Relaxed structures from a DFT study of the fcc Cu(111) / 3 F atoms per nm² / fcc Cu(111) junction

They can include metastable forms and reference structures, such as a clean host or a free molecule. Learned potentials proposed many of the starting structures, and made any amorphous part.

The stack (Cu118F2), relaxed in r2SCAN under constraints:
120
Lattice="8.7591 0 0 -4.3796 7.5856 0 0 0 32" pbc="T T F"
Cu 2.92 0 6.5
Cu 7.299 0 6.5
Cu 0.73 1.264 6.5
Cu 5.109 1.264 6.5
Cu -1.46 2.529 6.5
Cu 2.92 2.529 6.5
Cu 0.73 3.793 6.5
Cu 5.109 3.793 6.5
Cu -1.46 5.057 6.5
Cu 2.92 5.057 6.5
Cu -3.65 6.321 6.5
Cu 0.73 6.321 6.5
Cu 1.46 0 8.565
Cu 5.839 0 8.565
Cu -0.73 1.264 8.565
Cu 3.65 1.264 8.565
Cu 1.46 2.529 8.565
Cu 5.839 2.529 8.565
Cu -0.73 3.793 8.565
Cu 3.65 3.793 8.565
Cu -2.92 5.057 8.565
Cu 1.46 5.057 8.565
Cu -0.73 6.321 8.565
Cu 3.65 6.321 8.565
Cu 2.21 1.267 10.61
Cu 6.575 1.268 10.619
Cu 0 2.543 10.61
Cu 4.395 2.53 10.618
Cu 2.197 3.796 10.631
Cu 6.563 3.8 10.625
Cu 0.002 5.066 10.618
Cu 4.382 5.059 10.627
Cu -2.183 6.325 10.619
Cu 2.198 6.319 10.627
Cu 0.018 7.581 10.624
Cu 4.381 7.579 10.604
Cu 0.723 1.237 12.574
Cu 2.947 0 12.676
Cu 7.313 0.009 12.685
Cu 5.126 1.263 12.685
Cu -1.464 2.545 12.676
Cu 2.962 2.539 12.672
Cu 0.73 3.825 12.674
Cu 5.105 3.803 12.704
Cu -1.458 5.063 12.686
Cu 2.928 5.056 12.716
Cu -3.636 6.331 12.684
Cu 0.753 6.314 12.704
F 1.222 2.101 14.415
Cu 5.877 0.005 14.768
Cu 3.724 1.261 14.753
Cu 7.985 1.289 14.766
Cu 5.845 2.558 14.76
Cu 3.673 3.801 14.784
Cu -0.769 3.851 14.752
Cu -2.931 5.091 14.768
Cu 1.459 5.077 14.78
Cu -0.704 6.34 14.759
Cu 3.664 6.344 14.77
Cu -2.874 7.558 14.764
F 2.027 3.525 16.231
Cu 0.034 0.059 16.831
Cu 4.42 0.063 16.831
Cu 2.248 1.333 16.84
Cu 6.624 1.328 16.837
Cu 0.025 2.613 16.838
Cu 4.447 2.576 16.849
Cu -2.155 3.861 16.831
Cu 0.006 5.138 16.849
Cu -2.163 6.403 16.838
Cu 2.224 6.379 16.849
Cu 4.413 5.115 16.851
Cu 2.95 0.078 18.897
Cu 7.331 0.057 18.904
Cu 0.767 1.34 18.883
Cu 5.146 1.332 18.9
Cu -1.418 2.598 18.896
Cu 2.958 2.606 18.904
Cu 0.767 3.868 18.904
Cu 5.138 3.86 18.894
Cu -1.428 5.126 18.9
Cu 2.948 5.114 18.889
Cu -3.623 6.384 18.903
Cu 0.767 6.383 18.894
Cu 1.497 0.07 20.956
Cu 5.878 0.071 20.961
Cu -0.689 1.33 20.956
Cu 3.692 1.331 20.963
Cu 1.5 2.597 20.953
Cu 5.885 2.6 20.957
Cu -0.692 3.862 20.964
Cu 3.692 3.864 20.958
Cu -2.876 5.126 20.96
Cu 1.502 5.129 20.956
Cu -0.691 6.395 20.956
Cu 3.69 6.391 20.964
Cu 0.048 0.071 23.014
Cu 4.428 0.071 23.014
Cu 2.238 1.335 23.014
Cu 6.618 1.335 23.014
Cu 0.048 2.6 23.014
Cu 4.428 2.6 23.014
Cu -2.142 3.864 23.014
Cu 2.238 3.864 23.014
Cu 0.048 5.128 23.014
Cu 4.428 5.128 23.014
Cu -2.142 6.393 23.014
Cu 2.238 6.393 23.014
Cu 2.968 0.071 25.078
Cu 7.347 0.071 25.078
Cu 0.778 1.335 25.078
Cu 5.158 1.335 25.078
Cu -1.412 2.6 25.078
Cu 2.968 2.6 25.078
Cu 0.778 3.864 25.078
Cu 5.158 3.864 25.078
Cu -1.412 5.128 25.078
Cu 2.968 5.128 25.078
Cu -3.601 6.393 25.078
Cu 0.778 6.393 25.078

The stack (Cu118F2), relaxed in r2SCAN under constraints:
120
Lattice="8.7591 0 0 -4.3796 7.5856 0 0 0 32" pbc="T T F"
Cu 2.92 0 6.5
Cu 7.299 0 6.5
Cu 0.73 1.264 6.5
Cu 5.109 1.264 6.5
Cu -1.46 2.529 6.5
Cu 2.92 2.529 6.5
Cu 0.73 3.793 6.5
Cu 5.109 3.793 6.5
Cu -1.46 5.057 6.5
Cu 2.92 5.057 6.5
Cu -3.65 6.321 6.5
Cu 0.73 6.321 6.5
Cu 1.46 0 8.565
Cu 5.839 0 8.565
Cu -0.73 1.264 8.565
Cu 3.65 1.264 8.565
Cu 1.46 2.529 8.565
Cu 5.839 2.529 8.565
Cu -0.73 3.793 8.565
Cu 3.65 3.793 8.565
Cu -2.92 5.057 8.565
Cu 1.46 5.057 8.565
Cu -0.73 6.321 8.565
Cu 3.65 6.321 8.565
Cu 0.006 0.006 10.619
Cu 2.195 1.267 10.623
Cu 6.575 1.267 10.614
Cu 0.005 2.531 10.623
Cu 4.381 2.531 10.623
Cu -2.184 3.796 10.616
Cu 2.195 3.793 10.627
Cu 0.009 5.055 10.627
Cu 4.385 5.059 10.614
Cu -2.182 6.325 10.621
Cu 2.195 6.319 10.617
Cu 0.007 7.584 10.618
Cu 2.941 0.003 12.687
Cu 0.746 1.269 12.688
Cu 5.122 1.266 12.672
Cu -1.458 2.536 12.683
Cu 2.937 2.532 12.701
Cu 0.75 3.789 12.7
Cu 5.117 3.806 12.678
Cu -1.448 5.065 12.677
Cu 2.936 5.065 12.689
Cu -3.641 6.325 12.669
Cu 0.746 6.318 12.688
Cu 2.921 7.584 12.665
Cu 5.841 0.011 14.747
Cu 8.019 1.239 14.688
Cu 1.482 2.517 14.75
Cu 5.812 2.545 14.73
Cu -0.721 3.834 14.704
Cu -2.913 5.076 14.743
Cu 3.663 6.344 14.745
Cu -2.9 7.574 14.723
Cu 3.668 1.264 14.754
Cu 3.654 3.808 14.765
Cu 1.477 5.057 14.767
Cu -0.715 6.336 14.763
F -0.597 2.667 16.593
Cu 0.034 0.021 16.802
Cu 4.373 0.053 16.825
Cu 6.532 1.232 16.819
F 1.65 1.747 16.795
Cu 4.405 2.562 16.826
Cu 6.507 3.898 16.835
Cu 0.036 5.138 16.842
Cu 4.392 5.099 16.824
Cu 2.224 6.339 16.824
Cu -2.161 6.376 16.819
Cu 2.209 3.833 16.861
Cu 2.957 0.064 18.889
Cu 7.35 0.066 18.883
Cu 0.783 1.342 18.876
Cu 5.142 1.322 18.889
Cu -1.428 2.595 18.926
Cu 2.976 2.595 18.928
Cu 0.761 3.884 18.934
Cu 5.136 3.852 18.901
Cu -1.433 5.127 18.894
Cu 2.945 5.109 18.903
Cu -3.615 6.395 18.882
Cu 0.761 6.39 18.895
Cu 1.506 0.071 20.943
Cu -0.675 1.334 20.942
Cu 1.504 2.599 20.949
Cu 5.892 0.07 20.952
Cu 3.698 1.329 20.955
Cu 5.882 2.595 20.963
Cu -0.69 3.87 20.96
Cu 3.697 3.867 20.969
Cu -2.88 5.13 20.955
Cu 1.507 5.14 20.972
Cu -0.685 6.393 20.962
Cu 3.695 6.388 20.953
Cu 0.057 0.075 23.011
Cu 4.436 0.075 23.011
Cu 2.247 1.339 23.011
Cu 6.626 1.339 23.011
Cu 0.057 2.603 23.011
Cu 4.436 2.603 23.011
Cu -2.133 3.868 23.011
Cu 2.247 3.868 23.011
Cu 0.057 5.132 23.011
Cu 4.436 5.132 23.011
Cu -2.133 6.396 23.011
Cu 2.247 6.396 23.011
Cu 2.977 0.075 25.075
Cu 7.356 0.075 25.075
Cu 0.787 1.339 25.075
Cu 5.166 1.339 25.075
Cu -1.403 2.603 25.075
Cu 2.977 2.603 25.075
Cu 0.787 3.868 25.075
Cu 5.166 3.868 25.075
Cu -1.403 5.132 25.075
Cu 2.977 5.132 25.075
Cu -3.593 6.396 25.075
Cu 0.787 6.396 25.075

The stack (Cu118F2), relaxed in r2SCAN under constraints:
120
Lattice="8.7591 0 0 -4.3796 7.5856 0 0 0 32" pbc="T T F"
Cu 2.92 0 6.5
Cu 7.299 0 6.5
Cu 0.73 1.264 6.5
Cu 5.109 1.264 6.5
Cu -1.46 2.529 6.5
Cu 2.92 2.529 6.5
Cu 0.73 3.793 6.5
Cu 5.109 3.793 6.5
Cu -1.46 5.057 6.5
Cu 2.92 5.057 6.5
Cu -3.65 6.321 6.5
Cu 0.73 6.321 6.5
Cu 1.46 0 8.565
Cu 5.839 0 8.565
Cu -0.73 1.264 8.565
Cu 3.65 1.264 8.565
Cu 1.46 2.529 8.565
Cu 5.839 2.529 8.565
Cu -0.73 3.793 8.565
Cu 3.65 3.793 8.565
Cu -2.92 5.057 8.565
Cu 1.46 5.057 8.565
Cu -0.73 6.321 8.565
Cu 3.65 6.321 8.565
Cu 0.003 0.004 10.615
Cu 4.384 0 10.621
Cu 2.197 1.266 10.62
Cu 6.575 1.259 10.619
Cu 0.011 2.525 10.62
Cu 4.383 2.523 10.614
Cu -2.182 3.788 10.625
Cu 2.194 3.796 10.621
Cu 0.011 5.056 10.616
Cu 4.383 5.06 10.619
Cu -2.187 6.325 10.62
Cu 2.192 6.322 10.621
Cu 5.093 3.784 12.645
Cu -1.429 5.074 12.644
Cu 0.746 1.254 12.688
Cu 5.123 1.267 12.68
Cu -1.437 2.507 12.674
Cu 2.924 2.529 12.684
Cu 0.737 3.79 12.682
Cu 2.932 5.058 12.689
Cu -3.647 6.331 12.673
Cu 0.742 6.324 12.685
Cu -1.454 7.581 12.691
Cu 2.933 7.577 12.688
F -2.613 4.571 14.571
Cu 3.661 6.315 14.742
Cu -2.917 7.572 14.745
Cu 5.852 0.022 14.758
Cu -0.728 1.263 14.764
Cu 3.637 1.268 14.751
Cu 1.441 2.528 14.761
Cu 5.823 2.48 14.767
Cu -0.666 3.778 14.773
Cu 3.609 3.776 14.751
Cu 1.467 5.072 14.751
Cu -0.691 6.348 14.754
Cu 2.185 1.232 16.824
Cu 6.574 1.267 16.837
Cu -0.004 2.524 16.84
Cu 4.348 2.492 16.828
Cu 2.19 3.768 16.831
Cu 0.048 5.063 16.831
Cu 4.323 5.062 16.809
Cu 2.216 6.312 16.821
Cu -2.166 6.36 16.815
Cu -4.373 7.577 16.818
Cu 0.02 7.572 16.831
F 6.273 4.268 17.017
Cu 7.293 0 18.894
Cu 0.726 1.263 18.894
Cu 5.113 1.258 18.891
Cu 2.917 2.515 18.898
Cu 7.306 2.508 18.909
Cu 0.727 3.781 18.893
Cu 5.089 3.766 18.938
Cu 2.922 5.049 18.9
Cu -1.433 5.056 18.938
Cu 0.735 6.311 18.898
Cu 5.096 6.333 18.909
Cu -1.464 7.572 18.902
Cu -0.721 1.25 20.968
Cu 3.657 1.253 20.961
Cu 1.469 2.518 20.962
Cu 5.848 2.514 20.963
Cu -0.722 3.779 20.964
Cu 3.65 3.784 20.966
Cu 1.467 5.043 20.962
Cu -2.916 5.051 20.957
Cu -0.721 6.316 20.968
Cu 3.65 6.315 20.963
Cu -2.914 7.58 20.963
Cu 1.464 7.574 20.962
Cu 2.204 1.254 23.018
Cu 6.583 1.254 23.018
Cu 0.014 2.518 23.018
Cu 4.393 2.518 23.018
Cu -2.176 3.782 23.018
Cu 2.204 3.782 23.018
Cu 0.014 5.046 23.018
Cu 4.393 5.046 23.018
Cu -2.176 6.311 23.018
Cu 2.204 6.311 23.018
Cu -4.366 7.575 23.018
Cu 0.014 7.575 23.018
Cu 0.744 1.254 25.083
Cu 5.123 1.254 25.083
Cu -1.446 2.518 25.083
Cu 2.934 2.518 25.083
Cu 0.744 3.782 25.083
Cu 5.123 3.782 25.083
Cu -1.446 5.046 25.083
Cu 2.934 5.046 25.083
Cu -3.636 6.311 25.083
Cu 0.744 6.311 25.083
Cu -1.446 7.575 25.083
Cu 2.934 7.575 25.083

The stack (Cu119F2), relaxed in r2SCAN under constraints:
121
Lattice="8.7591 0 0 -4.3796 7.5856 0 0 0 32" pbc="T T F"
Cu 2.92 0 6.5
Cu 7.299 0 6.5
Cu 0.73 1.264 6.5
Cu 5.109 1.264 6.5
Cu -1.46 2.529 6.5
Cu 2.92 2.529 6.5
Cu 0.73 3.793 6.5
Cu 5.109 3.793 6.5
Cu -1.46 5.057 6.5
Cu 2.92 5.057 6.5
Cu -3.65 6.321 6.5
Cu 0.73 6.321 6.5
Cu 1.46 0 8.565
Cu 5.839 0 8.565
Cu -0.73 1.264 8.565
Cu 3.65 1.264 8.565
Cu 1.46 2.529 8.565
Cu 5.839 2.529 8.565
Cu -0.73 3.793 8.565
Cu 3.65 3.793 8.565
Cu -2.92 5.057 8.565
Cu 1.46 5.057 8.565
Cu -0.73 6.321 8.565
Cu 3.65 6.321 8.565
Cu 0.003 0.009 10.623
Cu 2.197 1.265 10.627
Cu 6.574 1.264 10.621
Cu 0.009 2.53 10.62
Cu 4.385 2.526 10.621
Cu -2.184 3.794 10.617
Cu 2.202 3.793 10.625
Cu 0.01 5.057 10.621
Cu 4.386 5.06 10.62
Cu -2.185 6.324 10.621
Cu 2.196 6.322 10.626
Cu 0.004 7.58 10.625
Cu 2.93 0 12.699
Cu 7.303 0 12.693
Cu 5.111 1.245 12.675
Cu 0.751 1.272 12.694
Cu -1.442 2.525 12.686
Cu 2.937 2.528 12.703
Cu 0.77 3.794 12.679
Cu 5.117 3.802 12.671
Cu -1.45 5.069 12.672
Cu 2.936 5.062 12.698
Cu -3.646 6.34 12.674
Cu 0.745 6.318 12.701
Cu -0.684 1.209 14.736
Cu 5.755 2.493 14.656
Cu -0.638 3.862 14.655
Cu -2.927 5.094 14.706
Cu 1.476 0.004 14.776
Cu 5.857 0 14.786
Cu 3.65 1.253 14.784
Cu 1.472 2.524 14.787
Cu 3.656 3.791 14.779
Cu 1.49 5.064 14.785
Cu -0.71 6.326 14.782
Cu 3.658 6.323 14.773
F -1.712 3.003 16.184
Cu 4.283 5.078 16.821
Cu -2.137 6.423 16.828
Cu 2.212 1.255 16.887
Cu 4.347 2.491 16.884
Cu 2.21 3.784 16.886
Cu 0.072 5.076 16.886
Cu 2.206 6.312 16.885
Cu -4.361 7.578 16.886
Cu 0.02 7.577 16.885
Cu 6.555 1.146 16.951
Cu 0.136 2.491 16.952
F -2.62 4.541 17.525
Cu 0.758 1.246 18.996
Cu 5.125 1.243 18.985
Cu 2.929 2.506 18.984
Cu 0.759 3.779 18.989
Cu 2.945 5.043 18.983
Cu 0.763 6.311 18.984
Cu -3.656 6.355 19.028
Cu -1.443 7.566 18.984
Cu 2.94 7.563 18.993
Cu -1.417 2.475 19.053
Cu 5.065 3.714 19.098
Cu -1.352 5.067 19.094
Cu -0.69 1.23 21.087
Cu 3.681 1.247 21.064
Cu 1.492 2.508 21.066
Cu 5.873 2.5 21.086
Cu -0.693 3.767 21.085
Cu 3.661 3.774 21.082
Cu -2.892 5.043 21.072
Cu 1.491 5.038 21.065
Cu -0.689 6.318 21.082
Cu 3.674 6.298 21.07
Cu -2.881 7.569 21.071
Cu 1.492 7.566 21.066
Cu 2.231 1.245 23.132
Cu 6.611 1.245 23.132
Cu 0.042 2.509 23.132
Cu 4.421 2.509 23.132
Cu -2.148 3.773 23.132
Cu 2.231 3.773 23.132
Cu 0.042 5.037 23.132
Cu 4.421 5.037 23.132
Cu -2.148 6.302 23.132
Cu 2.231 6.302 23.132
Cu -4.338 7.566 23.132
Cu 0.042 7.566 23.132
Cu 0.772 1.245 25.196
Cu 5.151 1.245 25.196
Cu -1.418 2.509 25.196
Cu 2.961 2.509 25.196
Cu 0.772 3.773 25.196
Cu 5.151 3.773 25.196
Cu -1.418 5.037 25.196
Cu 2.961 5.037 25.196
Cu -3.608 6.302 25.196
Cu 0.772 6.302 25.196
Cu -1.418 7.566 25.196
Cu 2.961 7.566 25.196

The stack (Cu118F2), relaxed in r2SCAN under constraints:
120
Lattice="8.7591 0 0 -4.3796 7.5856 0 0 0 32" pbc="T T F"
Cu 2.92 0 6.5
Cu 7.299 0 6.5
Cu 0.73 1.264 6.5
Cu 5.109 1.264 6.5
Cu -1.46 2.529 6.5
Cu 2.92 2.529 6.5
Cu 0.73 3.793 6.5
Cu 5.109 3.793 6.5
Cu -1.46 5.057 6.5
Cu 2.92 5.057 6.5
Cu -3.65 6.321 6.5
Cu 0.73 6.321 6.5
Cu 1.46 0 8.565
Cu 5.839 0 8.565
Cu -0.73 1.264 8.565
Cu 3.65 1.264 8.565
Cu 1.46 2.529 8.565
Cu 5.839 2.529 8.565
Cu -0.73 3.793 8.565
Cu 3.65 3.793 8.565
Cu -2.92 5.057 8.565
Cu 1.46 5.057 8.565
Cu -0.73 6.321 8.565
Cu 3.65 6.321 8.565
Cu 0.006 0.002 10.621
Cu 4.389 0.002 10.622
Cu 2.201 1.266 10.615
Cu 6.58 1.265 10.624
Cu 0.01 2.531 10.614
Cu 4.393 2.526 10.624
Cu -2.18 3.792 10.618
Cu 2.201 3.796 10.622
Cu 0.01 5.062 10.622
Cu 4.389 5.056 10.618
Cu -2.179 6.323 10.615
Cu 2.199 6.323 10.623
Cu 2.932 0.004 12.683
Cu 7.326 0.003 12.695
Cu 0.749 1.276 12.675
Cu 5.14 1.259 12.694
Cu -1.435 2.537 12.685
Cu 2.94 2.536 12.675
Cu 0.748 3.795 12.674
Cu 5.131 3.792 12.684
Cu -1.449 5.055 12.673
Cu 2.945 5.059 12.687
Cu -3.629 6.322 12.67
Cu 0.754 6.324 12.691
Cu 1.445 0.011 14.727
Cu 3.672 1.31 14.699
Cu 1.482 2.539 14.746
Cu 1.488 5.043 14.738
Cu -2.909 5.067 14.749
Cu -0.723 6.287 14.694
Cu 3.68 6.316 14.749
Cu 1.5 7.576 14.74
Cu -0.707 1.279 14.751
Cu 5.864 2.534 14.752
Cu -0.703 3.811 14.753
Cu 3.67 3.807 14.76
F 3.796 0.035 16.514
Cu 0.047 0.019 16.822
Cu 2.166 1.341 16.848
Cu 6.62 1.349 16.829
Cu 0.036 2.557 16.827
Cu 4.412 2.596 16.834
Cu -2.154 3.801 16.827
Cu 2.217 3.831 16.826
Cu 0.05 5.064 16.837
Cu 4.376 5.094 16.827
Cu -2.224 6.267 16.848
F 1.741 6.91 16.801
Cu 1.469 0.01 18.907
Cu -0.713 1.268 18.899
Cu 3.667 1.277 18.922
Cu 1.479 2.542 18.911
Cu 5.851 2.522 18.898
Cu -0.712 3.812 18.9
Cu 3.66 3.803 18.892
Cu 1.479 5.05 18.912
Cu -2.914 5.059 18.91
Cu -0.731 6.308 18.937
Cu 3.67 6.321 18.898
Cu 1.462 7.571 18.886
Cu 7.304 0 20.947
Cu 2.918 0.002 20.961
Cu 0.732 1.269 20.966
Cu 5.121 1.257 20.951
Cu -1.453 2.533 20.957
Cu 2.925 2.533 20.971
Cu 0.732 3.792 20.97
Cu 5.114 3.79 20.96
Cu -1.465 5.051 20.975
Cu 2.928 5.057 20.957
Cu -3.647 6.324 20.97
Cu 0.736 6.322 20.953
Cu 4.372 -0.001 23.016
Cu 8.751 -0.001 23.016
Cu 2.182 1.264 23.016
Cu 6.561 1.264 23.016
Cu -0.008 2.528 23.016
Cu 4.372 2.528 23.016
Cu 2.182 3.792 23.016
Cu 6.561 3.792 23.016
Cu -0.008 5.056 23.016
Cu 4.372 5.056 23.016
Cu -2.198 6.321 23.016
Cu 2.182 6.321 23.016
Cu 1.452 -0.001 25.08
Cu 5.831 -0.001 25.08
Cu 3.642 1.264 25.08
Cu 8.021 1.264 25.08
Cu 1.452 2.528 25.08
Cu 5.831 2.528 25.08
Cu -0.738 3.792 25.08
Cu 3.642 3.792 25.08
Cu 1.452 5.056 25.08
Cu 5.831 5.056 25.08
Cu -0.738 6.321 25.08
Cu 3.642 6.321 25.08

The stack (Cu118F2), relaxed in r2SCAN under constraints:
120
Lattice="8.7591 0 0 -4.3796 7.5856 0 0 0 32" pbc="T T F"
Cu 2.92 0 6.5
Cu 7.299 0 6.5
Cu 0.73 1.264 6.5
Cu 5.109 1.264 6.5
Cu -1.46 2.529 6.5
Cu 2.92 2.529 6.5
Cu 0.73 3.793 6.5
Cu 5.109 3.793 6.5
Cu -1.46 5.057 6.5
Cu 2.92 5.057 6.5
Cu -3.65 6.321 6.5
Cu 0.73 6.321 6.5
Cu 1.46 0 8.565
Cu 5.839 0 8.565
Cu -0.73 1.264 8.565
Cu 3.65 1.264 8.565
Cu 1.46 2.529 8.565
Cu 5.839 2.529 8.565
Cu -0.73 3.793 8.565
Cu 3.65 3.793 8.565
Cu -2.92 5.057 8.565
Cu 1.46 5.057 8.565
Cu -0.73 6.321 8.565
Cu 3.65 6.321 8.565
Cu 0.007 0 10.63
Cu 4.397 0 10.606
Cu 2.191 1.276 10.61
Cu 6.579 1.26 10.626
Cu 0.003 2.536 10.617
Cu 4.387 2.53 10.619
Cu -2.181 3.781 10.624
Cu 2.199 3.804 10.624
Cu 4.383 5.05 10.617
Cu 0.007 5.056 10.619
Cu -2.189 6.31 10.61
Cu 2.199 6.325 10.626
Cu 2.963 0 12.579
Cu 7.319 0 12.712
Cu 0.726 1.287 12.671
Cu 5.118 1.263 12.684
Cu -1.443 2.511 12.702
Cu 2.931 2.545 12.676
Cu 0.747 3.799 12.686
Cu 5.127 3.786 12.686
Cu -1.449 5.041 12.676
Cu 2.937 5.074 12.702
Cu 0.738 6.322 12.684
Cu 5.105 6.299 12.671
F -2.394 7.585 14.437
Cu 5.835 0 14.767
Cu -0.727 1.279 14.777
Cu 3.677 1.318 14.764
Cu 5.84 2.503 14.767
Cu 1.451 2.589 14.752
Cu -0.737 3.78 14.757
Cu 3.643 3.806 14.757
Cu 5.83 4.997 14.752
Cu 1.461 5.083 14.767
Cu -0.702 6.267 14.765
Cu 3.654 6.308 14.779
F 0.301 0.01 16.214
Cu 2.134 1.272 16.846
Cu 4.32 2.515 16.839
Cu 2.137 3.791 16.836
Cu 6.516 3.793 16.836
Cu -0.059 5.069 16.839
Cu -2.245 6.311 16.847
Cu -0.04 7.585 16.832
Cu 6.521 1.267 16.851
Cu -0.055 2.563 16.85
Cu 4.325 5.022 16.85
Cu 2.143 6.317 16.851
Cu 3.585 1.258 18.897
Cu 7.977 1.257 18.892
Cu 1.395 2.521 18.902
Cu 5.786 2.526 18.904
Cu -0.785 3.789 18.913
Cu 3.594 3.795 18.913
Cu 1.406 5.058 18.904
Cu 5.775 5.062 18.902
Cu -0.794 6.326 18.897
Cu 3.597 6.328 18.891
Cu -2.983 7.584 18.909
Cu 1.417 7.585 18.898
Cu 0.658 1.264 20.96
Cu 5.034 1.261 20.959
Cu 2.85 2.529 20.962
Cu 7.228 2.527 20.968
Cu 0.664 3.794 20.966
Cu 5.044 3.789 20.966
Cu -1.529 5.054 20.962
Cu 2.849 5.057 20.968
Cu 0.655 6.322 20.959
Cu 5.038 6.319 20.96
Cu -1.53 7.585 20.968
Cu 2.849 7.585 20.959
Cu 2.105 1.263 23.018
Cu 6.485 1.263 23.018
Cu -0.085 2.527 23.018
Cu 4.295 2.527 23.018
Cu 2.105 3.792 23.018
Cu 6.485 3.792 23.018
Cu -0.085 5.056 23.018
Cu 4.295 5.056 23.018
Cu -2.274 6.32 23.018
Cu 2.105 6.32 23.018
Cu -0.085 7.584 23.018
Cu 4.295 7.584 23.018
Cu 3.565 1.263 25.082
Cu 7.944 1.263 25.082
Cu 1.375 2.527 25.082
Cu 5.755 2.527 25.082
Cu -0.815 3.792 25.082
Cu 3.565 3.792 25.082
Cu 1.375 5.056 25.082
Cu 5.755 5.056 25.082
Cu -0.815 6.32 25.082
Cu 3.565 6.32 25.082
Cu -3.004 7.584 25.082
Cu 1.375 7.584 25.082

The stack (Cu119F2), relaxed in r2SCAN under constraints:
121
Lattice="8.7591 0 0 -4.3796 7.5856 0 0 0 32" pbc="T T F"
Cu 2.92 0 6.5
Cu 7.299 0 6.5
Cu 0.73 1.264 6.5
Cu 5.109 1.264 6.5
Cu -1.46 2.529 6.5
Cu 2.92 2.529 6.5
Cu 0.73 3.793 6.5
Cu 5.109 3.793 6.5
Cu -1.46 5.057 6.5
Cu 2.92 5.057 6.5
Cu -3.65 6.321 6.5
Cu 0.73 6.321 6.5
Cu 1.46 0 8.565
Cu 5.839 0 8.565
Cu -0.73 1.264 8.565
Cu 3.65 1.264 8.565
Cu 1.46 2.529 8.565
Cu 5.839 2.529 8.565
Cu -0.73 3.793 8.565
Cu 3.65 3.793 8.565
Cu -2.92 5.057 8.565
Cu 1.46 5.057 8.565
Cu -0.73 6.321 8.565
Cu 3.65 6.321 8.565
Cu 4.378 0.011 10.627
Cu 2.189 1.258 10.616
Cu 6.571 1.267 10.628
Cu 0.008 2.527 10.624
Cu 4.388 2.528 10.616
Cu -2.177 3.794 10.619
Cu 2.191 3.794 10.61
Cu 0.008 5.06 10.624
Cu 4.388 5.059 10.616
Cu -2.188 6.32 10.628
Cu 2.189 6.329 10.616
Cu 4.378 7.577 10.627
Cu 2.918 2.504 12.647
Cu 2.918 5.084 12.647
Cu 2.919 0.001 12.7
Cu 7.299 0.003 12.7
Cu 0.726 1.245 12.677
Cu 5.119 1.272 12.715
Cu -1.445 2.526 12.694
Cu 0.74 3.794 12.692
Cu 5.157 3.795 12.662
Cu -1.445 5.063 12.694
Cu -3.64 6.317 12.715
Cu 0.726 6.343 12.677
Cu 3.681 3.795 14.531
Cu 1.446 2.496 14.709
Cu 1.447 5.094 14.709
Cu 1.467 0.011 14.795
Cu 3.661 1.258 14.783
Cu 8.026 1.251 14.755
Cu 5.855 2.525 14.797
Cu -0.733 3.795 14.765
Cu -2.904 5.065 14.797
Cu -0.733 6.339 14.755
Cu 3.662 6.332 14.783
Cu 1.468 7.579 14.795
F 3.228 3.796 16.434
Cu -0.073 2.394 16.807
Cu -0.072 5.197 16.807
Cu 0.022 0.002 16.894
Cu 4.402 0.004 16.894
Cu 2.211 1.233 16.894
Cu 6.592 1.242 16.891
Cu -2.165 3.796 16.893
Cu -2.167 6.35 16.891
Cu 2.212 6.358 16.894
Cu 4.498 2.396 16.983
Cu 4.499 5.196 16.984
F 1.214 3.795 17.308
Cu 2.958 0.014 18.989
Cu 0.764 1.261 19
Cu 5.158 1.253 19.03
Cu -1.428 2.527 18.988
Cu 5.157 3.797 19.02
Cu -1.428 5.066 18.988
Cu -3.601 6.34 19.03
Cu 0.764 6.332 19
Cu 2.958 7.579 18.989
Cu 2.977 2.501 19.068
Cu 2.978 5.093 19.068
Cu 0.749 3.797 19.22
Cu 1.514 0.003 21.081
Cu 5.893 0.006 21.081
Cu -0.684 1.27 21.067
Cu 3.708 1.252 21.101
Cu 1.513 2.512 21.119
Cu 5.884 2.53 21.087
Cu -0.714 3.797 21.108
Cu 3.698 3.797 21.086
Cu -2.875 5.065 21.087
Cu 1.513 5.083 21.119
Cu -0.684 6.324 21.067
Cu 3.708 6.343 21.101
Cu 0.056 0.005 23.148
Cu 4.435 0.005 23.148
Cu 2.245 1.269 23.148
Cu 6.625 1.269 23.148
Cu 0.056 2.533 23.148
Cu 4.435 2.533 23.148
Cu -2.134 3.798 23.148
Cu 2.245 3.798 23.148
Cu 0.056 5.062 23.148
Cu 4.435 5.062 23.148
Cu -2.134 6.326 23.148
Cu 2.245 6.326 23.148
Cu 2.975 0.005 25.213
Cu 7.355 0.005 25.213
Cu 0.786 1.269 25.213
Cu 5.165 1.269 25.213
Cu -1.404 2.533 25.213
Cu 2.975 2.533 25.213
Cu 0.786 3.798 25.213
Cu 5.165 3.798 25.213
Cu -1.404 5.062 25.213
Cu 2.975 5.062 25.213
Cu -3.594 6.326 25.213
Cu 0.786 6.326 25.213
